Relaxed structures: P42/mnm SnO2(100) on P-4m2 AlInP2(112) [zincblende (110)]

3 cells of SnO2(100) on 1 of AlInP2(112), with [01-1] along [1-10]; the film is strained by +2.1% and −2.7% in the plane and +0.6% along its normal. The learned potential PET-MAD placed the film on the substrate, for up to three pairs of terminations. DFT then relaxed up to 6 Å on each side of the interface, with the rest of the substrate held and the rest of the film rigid, and the same atoms of each slab alone.

The strained slab of P42/mnm SnO2(100) alone (48 O and 24 Sn atoms), relaxed in r2SCAN+rVV10:
72
Lattice="5.6563 0 0 0 8.0216 0 0 0 32" pbc="T T F"
O 3.757 1.929 6.596
O 5.642 4.603 6.596
O 1.871 7.276 6.596
Sn 3.31 0.241 7.607
Sn 5.196 2.915 7.607
Sn 1.425 5.589 7.607
O 5.141 0.947 8.473
O 1.37 3.621 8.473
O 3.256 6.295 8.473
O 2.256 0.987 9.15
O 4.142 3.661 9.15
O 0.371 6.335 9.15
Sn 0.539 0.198 10.031
Sn 2.424 2.872 10.031
Sn 4.31 5.546 10.031
O 0.739 2.06 10.942
O 2.624 4.734 10.942
O 4.51 7.408 10.942
O 3.571 2.057 11.499
O 5.457 4.731 11.499
O 1.686 7.405 11.499
Sn 3.362 0.2 12.415
Sn 5.247 2.874 12.415
Sn 1.476 5.548 12.415
O 5.015 1.04 13.364
O 1.244 3.713 13.364
O 3.129 6.387 13.364
O 2.186 1.04 13.856
O 4.072 3.714 13.856
O 0.301 6.388 13.856
Sn 0.534 0.2 14.805
Sn 2.419 2.874 14.805
Sn 4.305 5.548 14.805
O 0.764 2.038 15.752
O 2.65 4.711 15.752
O 4.535 7.385 15.752
O 3.592 2.037 16.249
O 5.478 4.711 16.249
O 1.707 7.385 16.249
Sn 3.362 0.2 17.196
Sn 5.247 2.874 17.196
Sn 1.476 5.548 17.196
O 5.015 1.04 18.145
O 1.244 3.713 18.145
O 3.129 6.387 18.145
O 2.186 1.04 18.637
O 4.072 3.714 18.637
O 0.301 6.388 18.637
Sn 0.534 0.2 19.586
Sn 2.419 2.874 19.586
Sn 4.305 5.548 19.586
O 0.744 2.057 20.5
O 2.63 4.731 20.5
O 4.515 7.404 20.5
O 3.569 2.06 21.061
O 5.455 4.734 21.061
O 1.684 7.408 21.061
Sn 3.369 0.197 21.972
Sn 5.255 2.871 21.972
Sn 1.484 5.545 21.972
O 5.083 0.99 22.853
O 1.313 3.663 22.853
O 3.198 6.337 22.853
O 2.313 0.95 23.529
O 4.198 3.624 23.529
O 0.427 6.298 23.529
Sn 0.487 0.24 24.398
Sn 2.372 2.913 24.398
Sn 4.258 5.587 24.398
O 0.944 1.921 25.415
O 2.829 4.595 25.415
O 4.714 7.269 25.415
